Relaxed structures from a DFT study of Si at the (11-24)[1-100] symmetric tilt grain boundary in hcp Ru

They can include metastable forms and reference structures, such as a clean host or a free molecule. Learned potentials proposed many of the starting structures, and made any amorphous part.

A periodic cell (120 Ru and 1 Si atoms), relaxed in r2SCAN with the first 20 atoms held:
121
Lattice="4.6836 -6.8859 0 4.6836 6.8859 0 0 0 25.7668" pbc="T T T"
Ru 4.286 -2.728 0
Ru 2.739 0.715 0
Ru 7.423 0.715 0
Ru 4.286 4.158 0
Ru 5.076 -5.179 1.162
Ru 1.949 -1.736 1.162
Ru 6.634 -1.736 1.162
Ru 5.076 1.707 1.162
Ru 4.274 -0.718 1.78
Ru 2.751 2.725 1.78
Ru 7.434 2.725 1.78
Ru 4.275 6.168 1.78
Ru 4.274 -0.718 23.987
Ru 2.751 2.725 23.987
Ru 7.434 2.725 23.987
Ru 4.275 6.168 23.987
Ru 5.076 -5.179 24.605
Ru 1.949 -1.736 24.605
Ru 6.634 -1.736 24.605
Ru 5.076 1.707 24.605
Ru 5.043 -3.055 2.606
Ru 1.982 0.388 2.607
Ru 6.665 0.388 2.608
Ru 5.043 3.83 2.607
Ru 4.254 -5.44 3.543
Ru 2.769 -1.996 3.546
Ru 7.454 -1.997 3.545
Ru 4.254 1.445 3.544
Ru 5.072 -0.932 4.316
Ru 1.95 2.51 4.316
Ru 6.635 2.512 4.316
Ru 5.073 5.952 4.32
Ru 4.299 -3.321 5.164
Ru 2.722 0.124 5.166
Ru 7.41 0.122 5.168
Ru 4.299 3.566 5.169
Ru 5.078 -5.697 5.984
Ru 1.946 -2.25 5.988
Ru 6.629 -2.248 5.986
Ru 5.081 1.19 5.979
Ru 4.29 -1.202 6.836
Ru 2.73 2.247 6.833
Ru 7.424 2.241 6.835
Ru 4.287 5.679 6.849
Ru 5.064 -3.581 7.651
Ru 1.958 -0.133 7.67
Ru 6.641 -0.129 7.662
Ru 5.069 3.31 7.661
Ru 4.29 -5.969 8.508
Ru 2.734 -2.503 8.516
Ru 7.409 -2.517 8.519
Ru 4.282 0.921 8.47
Ru 5.098 -1.456 9.285
Ru 1.902 1.983 9.266
Ru 6.636 2.023 9.268
Ru 5.105 5.425 9.303
Ru 4.321 -3.867 10.211
Ru 2.695 -0.397 10.228
Ru 7.397 -0.384 10.23
Ru 4.314 3.053 10.21
Ru 5.132 0.698 10.89
Ru 5.079 -6.201 11.05
Ru 1.917 -2.747 11.082
Ru 6.604 -2.713 11.064
Ru 4.278 -1.801 11.68
Ru 7.42 1.731 11.709
Ru 2.647 1.804 11.672
Ru 4.267 5.15 11.708
Ru 5.06 -4.176 12.885
Ru 1.912 -0.735 12.884
Ru 6.617 -0.728 12.884
Si 4.115 0.316 12.884
Ru 5.101 2.732 12.884
Ru 4.281 -1.8 14.087
Ru 7.423 1.732 14.057
Ru 2.649 1.805 14.094
Ru 4.267 5.15 14.059
Ru 5.079 -6.2 14.719
Ru 1.92 -2.747 14.685
Ru 6.608 -2.712 14.704
Ru 5.132 0.698 14.879
Ru 2.698 -0.397 15.539
Ru 7.399 -0.382 15.537
Ru 4.321 -3.866 15.557
Ru 4.315 3.054 15.557
Ru 5.099 -1.455 16.483
Ru 1.903 1.984 16.5
Ru 6.637 2.024 16.497
Ru 5.106 5.427 16.465
Ru 7.409 -2.517 17.249
Ru 4.291 -5.969 17.26
Ru 2.735 -2.503 17.251
Ru 4.283 0.921 17.298
Ru 5.063 -3.58 18.113
Ru 1.96 -0.133 18.097
Ru 6.644 -0.129 18.106
Ru 5.068 3.311 18.104
Ru 4.29 -1.203 18.931
Ru 2.73 2.247 18.934
Ru 7.424 2.242 18.932
Ru 4.288 5.678 18.918
Ru 5.079 -5.695 19.783
Ru 1.948 -2.25 19.779
Ru 6.63 -2.248 19.781
Ru 5.081 1.191 19.788
Ru 4.301 -3.322 20.604
Ru 2.722 0.124 20.601
Ru 7.409 0.122 20.599
Ru 4.301 3.565 20.599
Ru 5.073 5.952 21.446
Ru 5.073 -0.932 21.45
Ru 1.952 2.51 21.451
Ru 6.636 2.512 21.451
Ru 4.254 -5.441 22.223
Ru 2.77 -1.997 22.222
Ru 7.455 -1.997 22.223
Ru 4.254 1.445 22.222
Ru 5.044 -3.055 23.16
Ru 1.981 0.388 23.159
Ru 6.665 0.388 23.16
Ru 5.045 3.83 23.16

A periodic cell (119 Ru and 1 Si atoms), relaxed in r2SCAN with the first 20 atoms held:
120
Lattice="4.6836 -6.8859 0 4.6836 6.8859 0 0 0 25.7668" pbc="T T T"
Ru 4.286 -2.728 0
Ru 2.739 0.715 0
Ru 7.423 0.715 0
Ru 4.286 4.158 0
Ru 5.076 -5.179 1.162
Ru 1.949 -1.736 1.162
Ru 6.634 -1.736 1.162
Ru 5.076 1.707 1.162
Ru 4.274 -0.718 1.78
Ru 2.751 2.725 1.78
Ru 7.434 2.725 1.78
Ru 4.275 6.168 1.78
Ru 4.274 -0.718 23.987
Ru 2.751 2.725 23.987
Ru 7.434 2.725 23.987
Ru 4.275 6.168 23.987
Ru 5.076 -5.179 24.605
Ru 1.949 -1.736 24.605
Ru 6.634 -1.736 24.605
Ru 5.076 1.707 24.605
Ru 5.043 -3.053 2.619
Ru 1.981 0.39 2.62
Ru 6.664 0.391 2.619
Ru 5.042 3.834 2.62
Ru 4.252 -5.435 3.56
Ru 2.767 -1.993 3.565
Ru 7.453 -1.99 3.563
Ru 4.256 1.449 3.564
Ru 5.071 -0.927 4.34
Ru 1.951 2.515 4.338
Ru 6.634 2.516 4.339
Ru 5.07 5.958 4.34
Ru 4.295 -3.313 5.194
Ru 2.723 0.129 5.195
Ru 7.407 0.122 5.201
Ru 4.296 3.568 5.2
Ru 5.075 -5.682 6.015
Ru 1.944 -2.241 6.016
Ru 6.625 -2.244 6.018
Ru 5.074 1.202 6.019
Ru 4.284 -1.195 6.885
Ru 2.735 2.254 6.871
Ru 7.416 2.255 6.881
Ru 4.287 5.696 6.88
Ru 5.058 -3.566 7.695
Ru 1.954 -0.118 7.709
Ru 6.64 -0.12 7.703
Ru 5.061 3.321 7.69
Ru 4.288 -5.961 8.566
Ru 2.726 -2.508 8.57
Ru 7.412 -2.517 8.562
Ru 4.29 0.931 8.566
Ru 5.105 -1.44 9.333
Ru 6.583 2.01 9.335
Ru 5.099 5.447 9.338
Ru 1.915 2.008 9.351
Ru 4.319 -3.826 10.27
Ru 2.716 -0.389 10.267
Ru 7.382 -0.349 10.279
Ru 4.295 3.064 10.26
Ru 5.03 -6.192 11.107
Ru 1.916 -2.714 11.123
Ru 6.611 -2.707 11.085
Ru 5.078 0.7 11.117
Si 2.68 1.729 11.646
Ru 4.287 -1.72 11.729
Ru 7.406 1.769 11.734
Ru 4.266 5.168 11.721
Ru 5.132 -4.175 12.869
Ru 1.948 -0.688 12.912
Ru 6.631 -0.718 12.887
Ru 5.045 2.733 12.916
Ru 4.291 -1.717 14.046
Ru 2.744 1.716 13.963
Ru 7.421 1.737 14.044
Ru 4.296 5.167 14.044
Ru 5.09 -6.177 14.649
Ru 1.933 -2.732 14.638
Ru 6.63 -2.734 14.657
Ru 5.107 0.704 14.655
Ru 4.329 -3.837 15.499
Ru 2.701 -0.385 15.495
Ru 7.392 -0.396 15.495
Ru 4.321 3.031 15.494
Ru 5.116 -1.453 16.437
Ru 1.929 1.995 16.407
Ru 6.605 1.989 16.44
Ru 5.114 5.431 16.437
Ru 4.3 -5.966 17.209
Ru 2.735 -2.52 17.21
Ru 7.419 -2.52 17.21
Ru 4.303 0.925 17.212
Ru 5.075 -3.582 18.054
Ru 1.964 -0.132 18.06
Ru 6.648 -0.133 18.067
Ru 5.07 3.311 18.064
Ru 4.293 -1.202 18.887
Ru 2.738 2.239 18.88
Ru 7.425 2.241 18.888
Ru 4.292 5.684 18.886
Ru 5.084 -5.692 19.753
Ru 1.952 -2.248 19.752
Ru 6.635 -2.249 19.753
Ru 5.082 1.193 19.755
Ru 4.306 -3.322 20.571
Ru 2.727 0.121 20.571
Ru 7.412 0.123 20.575
Ru 4.303 3.564 20.573
Ru 5.075 -0.934 21.427
Ru 1.956 2.509 21.425
Ru 6.639 2.51 21.427
Ru 5.075 5.95 21.426
Ru 4.259 -5.442 22.204
Ru 2.772 -1.998 22.205
Ru 7.455 -1.998 22.205
Ru 4.258 1.444 22.205
Ru 5.047 -3.055 23.147
Ru 1.982 0.388 23.148
Ru 6.665 0.388 23.148
Ru 5.046 3.831 23.147

A periodic cell (119 Ru and 1 Si atoms), relaxed in r2SCAN with the first 20 atoms held:
120
Lattice="4.6836 -6.8859 0 4.6836 6.8859 0 0 0 25.7668" pbc="T T T"
Ru 4.286 -2.728 0
Ru 2.739 0.715 0
Ru 7.423 0.715 0
Ru 4.286 4.158 0
Ru 5.076 -5.179 1.162
Ru 1.949 -1.736 1.162
Ru 6.634 -1.736 1.162
Ru 5.076 1.707 1.162
Ru 4.274 -0.718 1.78
Ru 2.751 2.725 1.78
Ru 7.434 2.725 1.78
Ru 4.275 6.168 1.78
Ru 4.274 -0.718 23.987
Ru 2.751 2.725 23.987
Ru 7.434 2.725 23.987
Ru 4.275 6.168 23.987
Ru 5.076 -5.179 24.605
Ru 1.949 -1.736 24.605
Ru 6.634 -1.736 24.605
Ru 5.076 1.707 24.605
Ru 5.045 -3.053 2.618
Ru 1.98 0.392 2.62
Ru 6.663 0.388 2.623
Ru 5.045 3.827 2.628
Ru 4.257 -5.434 3.561
Ru 2.771 -1.986 3.562
Ru 7.452 -1.986 3.562
Ru 4.252 1.456 3.563
Ru 5.077 -0.924 4.334
Ru 1.955 2.513 4.345
Ru 6.635 2.518 4.343
Ru 5.073 5.962 4.339
Ru 4.297 -3.307 5.195
Ru 2.718 0.127 5.185
Ru 7.411 0.131 5.183
Ru 4.302 3.573 5.197
Ru 5.079 -5.673 6.022
Ru 1.945 -2.246 6.021
Ru 6.629 -2.241 6.012
Ru 5.079 1.185 6.032
Ru 4.283 -1.178 6.864
Ru 2.732 2.256 6.874
Ru 7.422 2.262 6.876
Ru 4.287 5.698 6.878
Ru 5.076 -3.572 7.699
Ru 1.956 -0.122 7.699
Ru 6.638 -0.112 7.697
Ru 5.074 3.34 7.712
Ru 7.408 -2.524 8.543
Ru 4.294 0.942 8.54
Ru 4.284 -5.953 8.555
Ru 2.726 -2.503 8.574
Si 5.155 -1.422 9.253
Ru 1.913 1.993 9.325
Ru 6.596 1.998 9.325
Ru 5.109 5.451 9.336
Ru 4.314 -3.83 10.279
Ru 2.689 -0.374 10.27
Ru 7.392 -0.371 10.286
Ru 4.331 3.058 10.268
Ru 5.094 -6.181 11.102
Ru 1.933 -2.714 11.125
Ru 6.628 -2.746 11.095
Ru 5.107 0.724 11.12
Ru 4.353 -1.672 11.64
Ru 2.735 1.759 11.725
Ru 7.42 1.756 11.724
Ru 4.279 5.169 11.726
Ru 5.082 -4.164 12.886
Ru 1.943 -0.708 12.906
Ru 6.638 -0.724 12.898
Ru 5.084 2.712 12.868
Ru 4.282 -1.73 13.999
Ru 2.735 1.722 14.047
Ru 7.426 1.718 14.045
Ru 4.295 5.172 14.045
Ru 1.938 -2.739 14.647
Ru 5.096 -6.178 14.662
Ru 6.62 -2.735 14.655
Ru 5.088 0.702 14.653
Ru 4.327 -3.838 15.491
Ru 2.711 -0.408 15.494
Ru 7.386 -0.403 15.501
Ru 4.325 3.043 15.495
Ru 5.106 -1.458 16.416
Ru 1.915 1.984 16.441
Ru 6.597 1.984 16.437
Ru 5.114 5.43 16.44
Ru 4.296 -5.963 17.216
Ru 2.731 -2.523 17.212
Ru 7.414 -2.522 17.215
Ru 4.295 0.922 17.213
Ru 5.067 -3.576 18.066
Ru 1.961 -0.135 18.068
Ru 6.64 -0.136 18.067
Ru 5.065 3.31 18.068
Ru 4.291 -1.205 18.881
Ru 2.737 2.239 18.889
Ru 7.419 2.238 18.888
Ru 4.289 5.682 18.888
Ru 5.079 -5.694 19.755
Ru 1.948 -2.253 19.754
Ru 6.632 -2.251 19.755
Ru 5.078 1.191 19.755
Ru 4.301 -3.323 20.574
Ru 2.725 0.119 20.574
Ru 7.408 0.121 20.574
Ru 4.302 3.563 20.575
Ru 5.073 -0.935 21.427
Ru 1.954 2.507 21.428
Ru 6.637 2.508 21.428
Ru 5.073 5.951 21.428
Ru 4.256 -5.443 22.206
Ru 2.771 -1.999 22.206
Ru 7.454 -1.999 22.206
Ru 4.256 1.443 22.206
Ru 5.045 -3.055 23.148
Ru 1.981 0.388 23.149
Ru 6.664 0.387 23.148
Ru 5.045 3.83 23.149

A periodic cell (119 Ru and 1 Si atoms), relaxed in r2SCAN with the first 20 atoms held:
120
Lattice="4.6836 -6.8859 0 4.6836 6.8859 0 0 0 25.7668" pbc="T T T"
Ru 4.286 -2.728 0
Ru 2.739 0.715 0
Ru 7.423 0.715 0
Ru 4.286 4.158 0
Ru 5.076 -5.179 1.162
Ru 1.949 -1.736 1.162
Ru 6.634 -1.736 1.162
Ru 5.076 1.707 1.162
Ru 4.274 -0.718 1.78
Ru 2.751 2.725 1.78
Ru 7.434 2.725 1.78
Ru 4.275 6.168 1.78
Ru 4.274 -0.718 23.987
Ru 2.751 2.725 23.987
Ru 7.434 2.725 23.987
Ru 4.275 6.168 23.987
Ru 5.076 -5.179 24.605
Ru 1.949 -1.736 24.605
Ru 6.634 -1.736 24.605
Ru 5.076 1.707 24.605
Ru 5.043 -3.053 2.619
Ru 1.983 0.391 2.619
Ru 6.666 0.392 2.615
Ru 5.044 3.835 2.617
Ru 4.256 -5.43 3.556
Ru 2.77 -1.991 3.556
Ru 7.454 -1.993 3.558
Ru 4.258 1.452 3.557
Ru 5.075 -0.934 4.344
Ru 1.953 2.513 4.335
Ru 6.639 2.508 4.347
Ru 5.075 5.96 4.332
Ru 4.303 -3.315 5.191
Ru 2.727 0.13 5.188
Ru 7.413 0.126 5.189
Ru 4.304 3.575 5.189
Ru 5.078 -5.691 6.013
Ru 1.948 -2.241 6.006
Ru 6.632 -2.242 6.008
Ru 5.081 1.201 6.011
Ru 4.291 -1.185 6.867
Ru 2.739 2.252 6.867
Ru 7.42 2.253 6.872
Ru 4.302 5.697 6.865
Ru 5.068 -3.56 7.692
Ru 1.96 -0.115 7.705
Ru 6.644 -0.131 7.701
Ru 5.075 3.317 7.701
Ru 4.298 -5.951 8.55
Ru 2.736 -2.505 8.547
Ru 7.411 -2.499 8.532
Ru 4.303 0.949 8.543
Ru 5.118 -1.437 9.307
Ru 1.91 1.996 9.322
Ru 6.609 2.011 9.329
Ru 5.115 5.44 9.325
Ru 7.376 -0.383 10.221
Ru 4.333 -3.828 10.269
Ru 2.708 -0.388 10.253
Ru 4.34 3.058 10.263
Ru 5.092 -6.17 11.113
Si 6.625 -2.803 11.099
Ru 1.935 -2.729 11.11
Ru 5.105 0.72 11.111
Ru 4.306 -1.677 11.73
Ru 2.728 1.742 11.716
Ru 7.431 1.724 11.727
Ru 4.257 5.188 11.716
Ru 1.953 -0.739 12.846
Ru 5.114 -4.125 12.9
Ru 6.628 -0.774 12.859
Ru 5.088 2.718 12.896
Ru 2.731 1.742 14.045
Ru 7.422 1.721 14.04
Ru 4.278 5.16 14.046
Ru 4.29 -1.72 14.058
Ru 5.096 -6.184 14.653
Ru 1.939 -2.738 14.66
Ru 6.622 -2.74 14.722
Ru 5.096 0.704 14.663
Ru 4.318 -3.843 15.502
Ru 2.7 -0.391 15.491
Ru 7.384 -0.4 15.499
Ru 4.327 3.043 15.51
Ru 1.914 1.991 16.442
Ru 6.598 1.988 16.441
Ru 5.114 5.433 16.438
Ru 5.11 -1.445 16.454
Ru 4.296 -5.964 17.217
Ru 2.731 -2.517 17.219
Ru 7.416 -2.518 17.233
Ru 4.293 0.928 17.221
Ru 5.065 -3.575 18.076
Ru 1.961 -0.131 18.074
Ru 6.644 -0.128 18.079
Ru 5.068 3.312 18.075
Ru 4.289 -1.202 18.895
Ru 2.735 2.242 18.894
Ru 7.421 2.241 18.89
Ru 4.291 5.684 18.893
Ru 5.079 -5.693 19.758
Ru 1.948 -2.251 19.759
Ru 6.63 -2.251 19.762
Ru 5.078 1.193 19.759
Ru 4.301 -3.321 20.58
Ru 2.724 0.122 20.579
Ru 7.409 0.123 20.58
Ru 4.301 3.566 20.579
Ru 5.073 -0.933 21.433
Ru 1.954 2.51 21.433
Ru 6.637 2.51 21.432
Ru 5.073 5.953 21.432
Ru 4.256 -5.441 22.207
Ru 2.77 -1.998 22.209
Ru 7.455 -1.998 22.21
Ru 4.256 1.444 22.208
Ru 5.045 -3.055 23.15
Ru 1.982 0.388 23.15
Ru 6.665 0.389 23.151
Ru 5.045 3.831 23.15

A periodic cell (120 Ru and 1 Si atoms), relaxed in r2SCAN with the first 20 atoms held:
121
Lattice="4.6836 -6.8859 0 4.6836 6.8859 0 0 0 25.7668" pbc="T T T"
Ru 4.286 -2.728 0
Ru 2.739 0.715 0
Ru 7.423 0.715 0
Ru 4.286 4.158 0
Ru 5.076 -5.179 1.162
Ru 1.949 -1.736 1.162
Ru 6.634 -1.736 1.162
Ru 5.076 1.707 1.162
Ru 4.274 -0.718 1.78
Ru 2.751 2.725 1.78
Ru 7.434 2.725 1.78
Ru 4.275 6.168 1.78
Ru 4.274 -0.718 23.987
Ru 2.751 2.725 23.987
Ru 7.434 2.725 23.987
Ru 4.275 6.168 23.987
Ru 5.076 -5.179 24.605
Ru 1.949 -1.736 24.605
Ru 6.634 -1.736 24.605
Ru 5.076 1.707 24.605
Ru 5.047 -3.058 2.604
Ru 1.985 0.385 2.608
Ru 6.67 0.387 2.604
Ru 5.048 3.83 2.605
Ru 4.261 -5.444 3.539
Ru 2.775 -1.999 3.545
Ru 7.464 -2.001 3.544
Ru 4.262 1.441 3.545
Ru 5.085 -0.938 4.311
Ru 1.959 2.505 4.312
Ru 6.644 2.51 4.313
Ru 5.082 5.944 4.323
Ru 4.312 -3.329 5.155
Ru 2.734 0.115 5.165
Ru 7.426 0.107 5.168
Ru 4.311 3.551 5.17
Ru 5.096 -5.707 5.982
Ru 1.961 -2.26 5.993
Ru 6.644 -2.256 5.985
Ru 5.099 1.18 5.979
Ru 4.31 -1.214 6.823
Ru 2.744 2.244 6.822
Ru 7.449 2.23 6.824
Ru 4.306 5.669 6.849
Ru 5.08 -3.598 7.636
Ru 6.665 -0.141 7.65
Ru 1.976 -0.138 7.681
Ru 5.083 3.295 7.653
Ru 4.323 -5.999 8.509
Ru 2.767 -2.485 8.521
Ru 7.432 -2.547 8.524
Ru 4.29 0.906 8.456
Ru 6.674 2.037 9.248
Ru 5.113 -1.475 9.26
Ru 1.935 1.974 9.296
Ru 5.132 5.405 9.315
Ru 4.336 -3.894 10.185
Ru 7.452 -0.372 10.207
Ru 4.313 3.022 10.208
Ru 2.729 -0.426 10.261
Ru 5.233 0.627 10.771
Ru 6.607 -2.702 11.032
Ru 5.036 -6.258 11.053
Ru 1.905 -2.781 11.091
Si 2.432 1.897 11.634
Ru 4.299 -1.878 11.685
Ru 7.428 1.724 11.71
Ru 4.256 5.111 11.714
Ru 4.029 0.413 12.717
Ru 5.047 -4.157 12.877
Ru 6.589 -0.733 12.918
Ru 5.074 2.79 12.918
Ru 1.853 -0.787 12.95
Ru 2.584 1.845 14.046
Ru 4.276 -1.734 14.079
Ru 7.373 1.742 14.053
Ru 4.216 5.138 14.074
Ru 5.02 -6.198 14.722
Ru 1.888 -2.743 14.702
Ru 6.563 -2.695 14.725
Ru 5.104 0.693 14.879
Ru 4.271 -3.849 15.568
Ru 2.666 -0.382 15.557
Ru 7.368 -0.365 15.555
Ru 4.28 3.055 15.576
Ru 5.065 -1.443 16.493
Ru 1.878 1.989 16.474
Ru 6.605 2.03 16.506
Ru 5.077 5.437 16.466
Ru 4.268 -5.967 17.254
Ru 2.71 -2.493 17.262
Ru 7.382 -2.515 17.256
Ru 4.257 0.927 17.292
Ru 5.044 -3.58 18.107
Ru 1.935 -0.127 18.107
Ru 6.618 -0.127 18.111
Ru 5.043 3.319 18.11
Ru 4.271 -1.193 18.939
Ru 7.406 2.245 18.935
Ru 2.708 2.255 18.934
Ru 4.267 5.689 18.923
Ru 5.062 -5.689 19.784
Ru 1.931 -2.245 19.78
Ru 6.612 -2.245 19.783
Ru 5.064 1.198 19.791
Ru 4.288 -3.318 20.605
Ru 2.709 0.128 20.605
Ru 7.396 0.125 20.603
Ru 4.286 3.566 20.603
Ru 5.061 5.955 21.443
Ru 5.062 -0.928 21.453
Ru 1.94 2.512 21.453
Ru 6.625 2.515 21.453
Ru 4.247 -5.436 22.225
Ru 2.761 -1.995 22.222
Ru 7.446 -1.996 22.222
Ru 4.246 1.449 22.224
Ru 5.039 -3.054 23.16
Ru 1.977 0.388 23.16
Ru 6.661 0.387 23.16
Ru 5.041 3.832 23.16

A periodic cell (119 Ru and 1 Si atoms), relaxed in r2SCAN with the first 20 atoms held:
120
Lattice="4.6836 -6.8859 0 4.6836 6.8859 0 0 0 25.7668" pbc="T T T"
Ru 4.286 -2.728 0
Ru 2.739 0.715 0
Ru 7.423 0.715 0
Ru 4.286 4.158 0
Ru 5.076 -5.179 1.162
Ru 1.949 -1.736 1.162
Ru 6.634 -1.736 1.162
Ru 5.076 1.707 1.162
Ru 4.274 -0.718 1.78
Ru 2.751 2.725 1.78
Ru 7.434 2.725 1.78
Ru 4.275 6.168 1.78
Ru 4.274 -0.718 23.987
Ru 2.751 2.725 23.987
Ru 7.434 2.725 23.987
Ru 4.275 6.168 23.987
Ru 5.076 -5.179 24.605
Ru 1.949 -1.736 24.605
Ru 6.634 -1.736 24.605
Ru 5.076 1.707 24.605
Ru 5.047 -3.052 2.616
Ru 1.984 0.391 2.616
Ru 6.668 0.39 2.616
Ru 5.045 3.833 2.614
Ru 4.262 -5.439 3.567
Ru 2.775 -1.999 3.564
Ru 7.458 -1.995 3.561
Ru 4.258 1.448 3.559
Ru 5.078 -0.93 4.338
Ru 1.96 2.511 4.338
Ru 6.642 2.511 4.339
Ru 5.078 5.954 4.34
Ru 4.307 -3.318 5.197
Ru 2.735 0.126 5.191
Ru 7.416 0.124 5.189
Ru 4.311 3.569 5.193
Ru 5.086 -5.688 6.012
Ru 1.959 -2.243 6.01
Ru 6.638 -2.242 6.014
Ru 5.083 1.199 6.007
Ru 4.301 -1.199 6.887
Ru 7.434 2.239 6.883
Ru 2.747 2.26 6.887
Ru 4.301 5.687 6.869
Ru 5.078 -3.565 7.696
Ru 1.975 -0.122 7.692
Ru 6.657 -0.112 7.692
Ru 5.073 3.318 7.687
Ru 4.296 -5.963 8.552
Ru 2.749 -2.502 8.564
Ru 7.439 -2.524 8.557
Ru 4.303 0.932 8.554
Ru 1.92 1.994 9.326
Ru 6.6 2.007 9.311
Ru 5.143 5.416 9.316
Ru 5.133 -1.437 9.36
Si 7.395 -0.379 10.177
Ru 4.341 -3.825 10.268
Ru 2.711 -0.406 10.27
Ru 4.347 3.034 10.274
Ru 5.125 -6.169 11.102
Ru 1.929 -2.745 11.131
Ru 5.076 0.681 11.112
Ru 6.636 -2.709 11.189
Ru 4.276 -1.73 11.738
Ru 7.456 1.633 11.67
Ru 2.747 1.709 11.708
Ru 4.223 5.2 11.669
Ru 5.07 -4.166 12.875
Ru 1.927 -0.722 12.886
Ru 6.613 -0.699 12.941
Ru 5.073 2.745 12.894
Ru 2.716 1.738 14.04
Ru 7.383 1.73 14.01
Ru 4.264 5.185 14.022
Ru 4.268 -1.712 14.059
Ru 1.919 -2.731 14.645
Ru 5.077 -6.176 14.652
Ru 6.598 -2.731 14.665
Ru 5.067 0.721 14.656
Ru 4.297 -3.847 15.49
Ru 2.681 -0.387 15.5
Ru 7.373 -0.39 15.508
Ru 4.309 3.056 15.498
Ru 5.094 -1.452 16.446
Ru 1.896 1.995 16.439
Ru 6.584 1.992 16.431
Ru 5.095 5.434 16.43
Ru 4.282 -5.96 17.213
Ru 2.718 -2.516 17.216
Ru 7.4 -2.517 17.216
Ru 4.28 0.929 17.217
Ru 5.052 -3.57 18.067
Ru 1.945 -0.131 18.067
Ru 6.63 -0.129 18.068
Ru 5.056 3.315 18.066
Ru 4.278 -1.199 18.892
Ru 2.725 2.244 18.89
Ru 7.408 2.244 18.888
Ru 4.279 5.686 18.886
Ru 5.07 -5.689 19.756
Ru 1.939 -2.246 19.757
Ru 6.623 -2.248 19.757
Ru 5.07 1.196 19.756
Ru 4.295 -3.32 20.575
Ru 2.717 0.124 20.575
Ru 7.401 0.124 20.574
Ru 4.294 3.567 20.575
Ru 5.067 -0.932 21.429
Ru 1.948 2.51 21.429
Ru 6.631 2.51 21.428
Ru 5.067 5.953 21.427
Ru 4.251 -5.44 22.206
Ru 2.767 -1.997 22.206
Ru 7.45 -1.997 22.206
Ru 4.252 1.446 22.206
Ru 5.043 -3.054 23.149
Ru 1.978 0.389 23.15
Ru 6.663 0.389 23.149
Ru 5.042 3.831 23.149

A periodic cell (119 Ru and 1 Si atoms), relaxed in r2SCAN with the first 20 atoms held:
120
Lattice="4.6836 -6.8859 0 4.6836 6.8859 0 0 0 25.7668" pbc="T T T"
Ru 4.286 -2.728 0
Ru 2.739 0.715 0
Ru 7.423 0.715 0
Ru 4.286 4.158 0
Ru 5.076 -5.179 1.162
Ru 1.949 -1.736 1.162
Ru 6.634 -1.736 1.162
Ru 5.076 1.707 1.162
Ru 4.274 -0.718 1.78
Ru 2.751 2.725 1.78
Ru 7.434 2.725 1.78
Ru 4.275 6.168 1.78
Ru 4.274 -0.718 23.987
Ru 2.751 2.725 23.987
Ru 7.434 2.725 23.987
Ru 4.275 6.168 23.987
Ru 5.076 -5.179 24.605
Ru 1.949 -1.736 24.605
Ru 6.634 -1.736 24.605
Ru 5.076 1.707 24.605
Ru 5.044 -3.054 2.619
Ru 1.982 0.388 2.62
Ru 6.666 0.389 2.617
Ru 5.044 3.832 2.619
Ru 4.256 -5.436 3.56
Ru 2.771 -1.993 3.56
Ru 7.454 -1.995 3.562
Ru 4.257 1.449 3.562
Ru 5.074 -0.931 4.339
Ru 1.954 2.512 4.339
Ru 6.637 2.513 4.339
Ru 5.073 5.956 4.337
Ru 4.301 -3.316 5.192
Ru 2.728 0.126 5.194
Ru 7.411 0.128 5.189
Ru 4.301 3.569 5.191
Ru 5.081 -5.69 6.009
Ru 1.948 -2.249 6.015
Ru 6.633 -2.245 6.013
Ru 5.081 1.191 6.018
Ru 4.293 -1.196 6.883
Ru 2.737 2.245 6.878
Ru 7.422 2.246 6.877
Ru 4.292 5.687 6.878
Ru 5.067 -3.57 7.698
Ru 1.96 -0.125 7.699
Ru 6.642 -0.128 7.694
Ru 5.069 3.312 7.699
Ru 4.299 -5.953 8.545
Ru 2.732 -2.512 8.555
Ru 7.419 -2.508 8.557
Ru 4.295 0.932 8.552
Ru 5.12 -1.449 9.338
Ru 1.916 2.012 9.337
Ru 6.603 1.995 9.332
Ru 5.11 5.433 9.322
Ru 7.391 -0.38 10.243
Ru 4.322 -3.836 10.276
Ru 2.694 -0.387 10.262
Ru 4.325 3.046 10.278
Ru 5.093 -6.167 11.094
Ru 1.914 -2.719 11.121
Ru 6.616 -2.737 11.144
Ru 5.095 0.7 11.107
Ru 4.261 -1.722 11.727
Ru 2.735 1.724 11.726
Ru 7.417 1.725 11.733
Ru 4.291 5.192 11.732
Ru 5.083 -4.182 12.883
Si 6.515 -0.761 12.882
Ru 1.93 -0.704 12.884
Ru 5.07 2.738 12.883
Ru 4.26 -1.717 14.039
Ru 2.735 1.729 14.039
Ru 7.417 1.729 14.035
Ru 4.291 5.197 14.034
Ru 1.915 -2.715 14.647
Ru 6.617 -2.732 14.625
Ru 5.091 -6.163 14.673
Ru 5.093 0.705 14.662
Ru 4.32 -3.831 15.491
Ru 2.693 -0.382 15.505
Ru 7.391 -0.375 15.523
Ru 4.323 3.05 15.488
Ru 5.118 -1.444 16.431
Ru 1.914 2.016 16.429
Ru 6.602 2 16.435
Ru 5.109 5.439 16.446
Ru 4.297 -5.949 17.222
Ru 2.73 -2.508 17.212
Ru 7.417 -2.504 17.21
Ru 4.293 0.936 17.216
Ru 5.064 -3.565 18.067
Ru 1.96 -0.121 18.069
Ru 6.641 -0.124 18.072
Ru 5.066 3.317 18.067
Ru 4.292 -1.194 18.884
Ru 2.735 2.249 18.889
Ru 7.42 2.25 18.889
Ru 4.289 5.69 18.89
Ru 5.079 1.195 19.749
Ru 5.079 -5.686 19.757
Ru 1.948 -2.246 19.752
Ru 6.632 -2.242 19.754
Ru 4.301 -3.314 20.577
Ru 2.725 0.129 20.573
Ru 7.408 0.13 20.578
Ru 4.302 3.571 20.578
Ru 5.073 -0.93 21.428
Ru 1.954 2.514 21.428
Ru 6.636 2.515 21.428
Ru 5.073 5.958 21.431
Ru 4.255 -5.435 22.207
Ru 2.771 -1.992 22.208
Ru 7.453 -1.994 22.206
Ru 4.256 1.45 22.205
Ru 5.045 -3.053 23.148
Ru 1.982 0.389 23.148
Ru 6.665 0.39 23.149
Ru 5.045 3.832 23.148
